Relaxed point defects in Bi7Ta3O18 (C2/m)

Each is one defect in a periodic cell, named by the atoms that it adds and removes. Nearby atoms may have rearranged, and its site needn't be the most stable one. Unless it was free, the lattice is the bulk crystal's, which may come from another functional.

Ti in place of one Bi atom (Bi27O72Ta12Ti, charge +1), loosely relaxed in r2SCAN:
112
Lattice="0.4301 -7.6121 -6.6462 0.4301 7.6121 -6.6462 16.145 -3.8061 0.0061" pbc="T T T"
Ta 8.912 -1.905 -13.273
O 10.798 -2.246 -12.728
Bi 2.499 -0.012 -12.307
Bi 12.22 -3.776 -12.055
O 4.606 -0.002 -12.146
O 8.395 -1.536 -11.395
O 3.09 -2.178 -11.171
Bi 5.393 -1.849 -10.901
O 12.994 -1.607 -10.933
Ta 15.029 -5.711 -10.753
Ta 15.045 -1.898 -10.754
O 14.606 -3.804 -10.386
O 6.517 -3.897 -10.094
Bi 8.792 -3.823 -10.127
O 11.3 -3.799 -10.022
O 0.654 -1.753 -10.039
O 0.666 1.747 -10.045
O 10.848 0.005 -9.891
Bi 8.646 -0.002 -9.787
O 2.755 -0.007 -9.558
O 5.959 -0.007 -9.597
Ta 2.405 -1.905 -9.163
Ta 2.417 1.889 -9.159
O 4.469 -5.397 -9.02
Bi 12.021 -5.689 -8.889
O 4.385 -2.153 -8.888
Bi 12.072 -1.909 -8.884
Bi 12.071 1.909 -8.882
O 4.396 2.119 -8.869
O 14.388 -5.992 -8.758
O 2.156 -3.83 -8.839
O 14.399 -1.615 -8.759
O 14.402 1.606 -8.754
O 2.169 3.817 -8.829
O 8.971 -5.35 -8.532
O 8.797 -2.256 -8.53
O 8.796 2.254 -8.534
Bi 5.697 -3.879 -7.877
Bi 5.706 3.874 -7.873
O 12.883 -3.807 -7.737
Ti 5.548 0.01 -7.694
Bi 14.987 -3.811 -7.634
O 2.197 -6.103 -7.362
O 1.909 -1.568 -7.361
O 1.9 1.552 -7.361
O 2.206 6.089 -7.359
Bi 14.805 -7.604 -7.264
O 12.731 -7.604 -7.159
O 6.59 -6.029 -7.233
O 12.761 -0.007 -7.163
Bi 14.833 -0.008 -7.248
O 6.561 -1.373 -7.124
O 6.567 1.381 -7.115
O 8.982 -7.611 -6.892
O 9.033 0 -6.872
Ta 8.476 -5.706 -6.625
Ta 8.528 -1.91 -6.61
Ta 8.541 1.911 -6.61
O 7.956 -3.793 -6.363
O 7.966 3.793 -6.363
O 4.231 0.003 -6.245
O 10.358 -5.358 -6.075
O 4.314 -3.888 -6.118
O 10.369 -2.259 -6.105
O 10.385 2.26 -6.126
O 4.315 3.878 -6.115
O 14.861 -9.892 -5.968
Bi 2.238 -3.865 -6.013
O 14.846 -2.29 -5.955
O 14.862 2.276 -5.97
Bi 2.237 3.853 -6.02
O 14.854 -5.313 -5.95
Bi 2.148 -0.006 -5.799
Bi 11.267 -7.612 -5.409
Bi 11.785 -3.833 -5.41
Bi 11.306 -0.002 -5.396
O 7.955 -6.078 -4.747
O 7.951 -1.561 -4.731
O 7.982 1.561 -4.73
O 2.697 -2.196 -4.572
O 2.696 2.182 -4.575
O 14.85 -7.603 -4.502
O 2.671 -5.436 -4.513
O 14.838 -0.009 -4.508
Bi 5.087 -1.965 -4.433
Bi 5.071 1.957 -4.435
O 12.57 -5.994 -4.282
Bi 4.966 -5.776 -4.255
O 12.558 -1.618 -4.278
O 12.553 1.611 -4.285
Ta 14.612 -5.708 -4.098
Ta 14.597 -1.906 -4.096
O 14.17 -3.807 -3.708
Bi 8.366 -3.791 -3.482
O 10.869 -3.812 -3.37
O 6.089 -3.721 -3.441
O 0.247 -1.704 -3.352
O 0.24 1.695 -3.358
O 5.611 -0.003 -3.333
O 10.408 -0.009 -3.268
Bi 8.195 -0.002 -3.128
O 2.476 -0.006 -2.94
Ta 2.021 -1.908 -2.59
Ta 2.01 1.895 -2.589
O 4.046 -2.224 -2.374
Bi 11.582 -1.918 -2.244
O 13.967 -1.608 -2.107
O 8.552 -2.264 -1.887
Bi 4.771 -0.003 -1.246
O 12.458 -3.804 -1.089
Bi 14.556 -3.795 -0.994
O 6.165 -1.59 -0.589

Ti in place of one Bi atom (Bi27O72Ta12Ti, charge -1), loosely relaxed in r2SCAN:
112
Lattice="0.4301 -7.6121 -6.6462 0.4301 7.6121 -6.6462 16.145 -3.8061 0.0061" pbc="T T T"
O 10.932 -2.254 -12.831
Bi 2.377 0.046 -12.358
O 4.487 0.096 -12.204
Bi 12.243 -3.819 -12.013
O 8.632 -1.539 -11.462
O 3.053 -2.166 -11.206
Bi 5.377 -1.944 -10.967
O 12.95 -1.598 -10.886
Ti 4.94 1.536 -10.914
Ta 14.912 -5.723 -10.68
Ta 14.977 -1.892 -10.675
O 14.527 -3.8 -10.265
Bi 8.738 -3.727 -10.199
O 16.794 -5.41 -10.065
O 11.177 -3.752 -10.014
O 6.035 0.144 -10.019
O 6.466 -3.736 -9.894
O 16.766 -2.114 -9.939
O 10.855 0.005 -9.761
Bi 8.661 0.055 -9.833
O 2.873 0.031 -9.582
Ta 2.34 -1.848 -9.263
Ta 2.395 1.951 -9.217
O 4.433 2.236 -9.099
O 4.391 -5.447 -8.959
O 4.391 -2.184 -8.983
O 2.076 -3.786 -8.926
Bi 11.938 -1.88 -8.826
Bi 11.96 1.939 -8.845
O 2.119 3.831 -8.84
O 14.545 -5.991 -8.681
Bi 11.567 -5.618 -8.676
O 9.252 -5.368 -8.676
O 14.347 -1.59 -8.697
O 14.349 1.618 -8.695
O 9 -2.199 -8.644
O 9.004 2.237 -8.623
Bi 5.258 0.013 -7.853
Bi 5.777 3.828 -7.872
Bi 5.482 -3.83 -7.708
O 12.813 -3.802 -7.689
Bi 14.909 -3.858 -7.649
O 6.838 -6.11 -7.502
O 2.021 -6.113 -7.407
O 2.065 -1.496 -7.39
O 2.137 1.553 -7.363
O 2.145 6.107 -7.372
Bi 14.78 -7.599 -7.207
O 6.616 -1.595 -7.197
Bi 14.765 -0.006 -7.206
O 6.64 1.573 -7.222
O 12.664 -7.606 -7.104
O 12.691 0.012 -7.099
O 9.126 -7.628 -7.047
O 9.001 0.003 -7.017
Ta 8.564 -5.702 -6.731
Ta 8.542 -1.899 -6.721
Ta 8.538 1.907 -6.692
O 8.097 -3.827 -6.494
O 8.036 3.821 -6.489
O 10.601 -5.348 -6.447
O 10.457 -2.27 -6.271
Bi 2.333 -3.734 -6.226
O 10.43 2.261 -6.18
Bi 2.217 3.838 -6.04
O 4.294 3.847 -6.007
O 14.8 -9.929 -5.869
O 14.763 -5.304 -5.893
O 14.731 -2.273 -5.904
O 14.803 2.303 -5.9
Bi 2.051 -0.002 -5.682
O 4.146 0.088 -5.661
Bi 11.277 -7.616 -5.364
Bi 11.841 -3.767 -5.441
Bi 11.28 0.039 -5.332
O 5.374 -4.905 -5.157
O 8.436 -6.122 -4.875
O 8.173 -1.542 -4.811
O 8.075 1.519 -4.809
O 2.609 -5.471 -4.593
O 2.645 -2.178 -4.568
O 2.628 2.212 -4.55
O 14.79 -7.605 -4.385
O 14.859 0.005 -4.41
Bi 4.924 1.893 -4.377
Bi 5.018 -2.01 -4.323
O 12.542 1.577 -4.287
O 12.508 -5.994 -4.241
O 12.505 -1.569 -4.228
Ta 14.54 -5.701 -4.04
Ta 14.514 -1.887 -4.04
O 14.1 -3.798 -3.644
Bi 8.42 -3.761 -3.532
O 10.849 -3.793 -3.382
O 16.342 -2.153 -3.39
O 16.335 -5.481 -3.326
O 5.595 -0.092 -3.326
Bi 8.177 -0.013 -3.195
O 10.377 0.011 -3.179
O 6.357 -3.254 -3.07
O 2.405 0.012 -2.974
Ta 1.971 -1.875 -2.6
Ta 1.913 1.912 -2.589
O 3.983 -2.2 -2.336
Bi 11.422 -1.9 -2.165
O 8.844 -2.257 -1.959
O 13.983 -1.597 -2.047
Bi 4.868 -0.013 -1.226
O 12.386 -3.789 -1.011
Bi 14.483 -3.791 -0.945
O 6.29 -1.565 -0.611
Ta 8.182 -1.879 -0.068

Ti in place of one Bi atom (Bi27O72Ta12Ti, atomic moments summing to 0.7 μB), loosely relaxed in r2SCAN:
112
Lattice="0.4301 -7.6121 -6.6462 0.4301 7.6121 -6.6462 16.145 -3.8061 0.0061" pbc="T T T"
O 10.964 -2.237 -12.913
Bi 2.3 -0.027 -12.332
Bi 12.265 -3.811 -12.052
O 4.408 0.085 -12.134
O 8.695 -1.51 -11.508
O 3.012 -2.141 -11.183
Bi 5.288 -1.857 -10.987
O 12.945 -1.578 -10.897
Ti 4.83 1.599 -10.898
Ta 14.935 -5.713 -10.678
Ta 14.954 -1.885 -10.678
O 14.52 -3.797 -10.283
Bi 8.821 -3.728 -10.211
O 16.786 -5.443 -9.984
O 11.207 -3.764 -10.031
O 5.982 0.212 -10.047
O 16.713 -2.129 -9.865
Bi 8.68 0.069 -9.858
O 6.582 -3.74 -9.786
O 10.856 0.027 -9.794
O 2.834 0.021 -9.5
Ta 2.347 -1.876 -9.184
Ta 2.321 1.914 -9.134
O 4.365 2.236 -9.076
O 4.41 -5.477 -8.963
O 4.39 -2.171 -8.995
O 2.113 -3.812 -8.866
Bi 11.902 -1.886 -8.821
Bi 11.973 1.94 -8.834
O 2.09 3.81 -8.757
O 14.467 -5.98 -8.688
Bi 11.648 -5.614 -8.713
O 9.287 -5.366 -8.722
O 9.138 -2.192 -8.674
O 14.321 -1.596 -8.695
O 14.359 1.628 -8.695
O 9.035 2.233 -8.674
Bi 5.271 0.016 -7.893
Bi 5.748 -3.854 -7.81
Bi 5.778 3.83 -7.825
O 12.796 -3.789 -7.686
Bi 14.901 -3.827 -7.649
O 6.823 -6.021 -7.547
O 2.017 -6.133 -7.361
O 6.686 -1.59 -7.367
O 2.061 -1.549 -7.316
O 2.055 1.529 -7.287
O 6.669 1.581 -7.26
O 2.132 6.077 -7.332
Bi 14.774 -7.584 -7.24
Bi 14.769 -0.009 -7.226
O 9.089 -7.603 -7.109
O 12.682 -7.597 -7.105
O 9.032 0.012 -7.063
O 12.696 0.018 -7.106
Ta 8.622 -5.695 -6.766
Ta 8.579 -1.875 -6.751
Ta 8.573 1.914 -6.721
O 8.018 -3.812 -6.63
O 10.586 -5.313 -6.452
O 8.05 3.829 -6.547
O 10.442 -2.285 -6.233
O 10.464 2.283 -6.248
Bi 2.239 -3.826 -6.085
Bi 2.191 3.825 -6
O 4.267 3.853 -5.971
O 14.819 -9.918 -5.867
O 14.789 -5.294 -5.888
O 14.76 -2.277 -5.9
O 14.85 2.315 -5.886
Bi 2.027 -0.03 -5.633
O 4.129 0.066 -5.636
Bi 11.302 -7.611 -5.363
Bi 11.864 -3.763 -5.424
Bi 11.317 0.041 -5.333
O 5.073 -4.729 -5.189
O 8.389 -6.091 -4.919
O 8.109 -1.526 -4.876
O 8.143 1.531 -4.853
O 2.47 -5.506 -4.541
O 2.633 -2.27 -4.527
O 2.618 2.172 -4.528
O 14.821 -7.604 -4.379
O 14.868 0.009 -4.407
Bi 4.878 1.831 -4.394
O 12.531 -5.998 -4.253
Bi 5.037 -2.072 -4.284
O 12.55 1.591 -4.298
O 12.526 -1.576 -4.249
Ta 14.557 -5.699 -4.041
Ta 14.533 -1.88 -4.036
O 14.119 -3.795 -3.64
Bi 8.441 -3.763 -3.543
O 10.858 -3.796 -3.378
O 16.359 -2.145 -3.361
O 16.354 -5.493 -3.31
O 5.591 -0.104 -3.298
Bi 8.209 0.008 -3.231
O 10.404 0.007 -3.184
O 6.343 -3.352 -3.067
O 2.405 -0.02 -2.931
Ta 1.973 -1.906 -2.558
Ta 1.929 1.889 -2.548
O 3.993 -2.213 -2.319
Bi 11.403 -1.904 -2.157
O 13.99 -1.594 -2.05
O 8.853 -2.23 -2.012
Bi 4.876 0.02 -1.241
O 12.397 -3.79 -1.013
Bi 14.496 -3.779 -0.962
O 6.302 -1.562 -0.639
Ta 8.19 -1.873 -0.091
